Relaxed structures: In0.5625Ga0.4375As/Al0.125Ga0.875As0.625Sb0.375 on InP(001)

Each layer is strained to the substrate's lattice, and an alloy is one quasirandom cell.

A superlattice of the two layers (Al2As41Ga33In13Sb7), relaxed in r2SCAN:
96
Lattice="8.3226 0 0 0 8.3226 0 0 0 35.031" pbc="T T T"
In 8.307 4.168 0.676
In 8.303 8.309 0.738
In 4.173 0.067 0.817
Ga 4.174 4.105 0.753
As 6.168 4.14 2.225
As 2.154 4.22 2.159
As 2.056 8.241 2.336
As 6.258 0.017 2.401
In 2.072 2.131 3.748
Ga 6.241 2.138 3.714
Ga 2.095 6.173 3.663
Ga 6.225 6.184 3.663
As 8.317 6.132 5.034
As 4.163 6.146 5.053
As 4.274 2.176 5.183
As 8.202 2.184 5.194
Ga 4.198 4.203 6.575
Ga 8.282 4.208 6.583
In 4.198 8.282 6.592
In 8.278 8.273 6.603
As 2.083 4.172 7.898
As 6.237 4.272 8.019
As 2.091 0.006 8.112
As 6.223 8.217 8.231
In 6.223 2.145 9.601
In 2.106 2.156 9.595
In 2.104 6.182 9.593
Ga 6.227 6.18 9.592
As 8.216 6.209 11.019
As 0.003 2.098 11.142
As 4.276 6.125 11.104
As 4.166 2.205 11.232
In 4.204 8.284 12.622
In 8.273 8.275 12.634
Ga 4.211 4.21 12.668
In 8.284 4.197 12.679
As 2.185 4.286 14.082
As 2.083 8.197 14.142
As 6.146 4.17 14.224
As 6.231 8.32 14.285
In 2.114 2.095 15.535
Ga 6.205 2.096 15.622
Ga 2.101 6.225 15.599
Ga 6.223 6.231 15.636
As 8.252 2.1 16.999
As 0.012 6.225 16.981
As 4.15 6.242 17.026
As 4.228 2.081 17.092
Ga 8.318 0.014 18.346
Ga 4.165 4.178 18.425
Ga 8.317 4.154 18.376
Ga 4.164 8.307 18.421
As 6.267 8.317 19.746
As 2.054 0.012 19.77
As 2.06 4.151 19.784
As 6.261 4.167 19.763
Ga 6.254 2.075 21.126
Ga 1.989 6.246 21.143
Ga 6.317 6.248 21.101
Ga 2.071 2.078 21.192
As 4.203 2.079 22.547
As 8.286 2.078 22.552
Sb 4.183 6.246 22.613
As 8.284 6.242 22.567
Ga 8.242 0.007 23.942
Al 8.225 4.152 23.934
Ga 4.264 0.123 24.049
Al 4.275 4.026 24.057
Sb 2.057 0.042 25.483
As 6.287 0.036 25.464
Sb 2.049 4.117 25.481
As 6.291 4.122 25.473
Ga 6.253 6.246 26.82
Ga 6.349 2.075 26.93
Ga 2.083 6.241 26.985
Ga 1.957 2.08 27.105
Sb 4.191 2.08 28.476
As 8.275 2.073 28.5
Sb 4.206 6.243 28.48
Sb 8.287 6.25 28.488
Ga 8.296 0.105 29.993
Ga 8.295 4.057 29.961
Ga 4.182 0.009 30.056
Ga 4.183 4.153 30.057
As 2.068 0.036 31.385
As 6.251 0.043 31.424
As 2.048 4.129 31.363
As 6.271 4.122 31.403
Ga 1.988 6.236 32.707
Ga 6.334 6.236 32.706
Ga 2.094 2.093 32.821
Ga 6.224 2.093 32.854
As 8.314 6.255 34.13
As 0.005 2.062 34.166
Sb 4.171 6.176 34.186
As 4.152 2.16 34.262
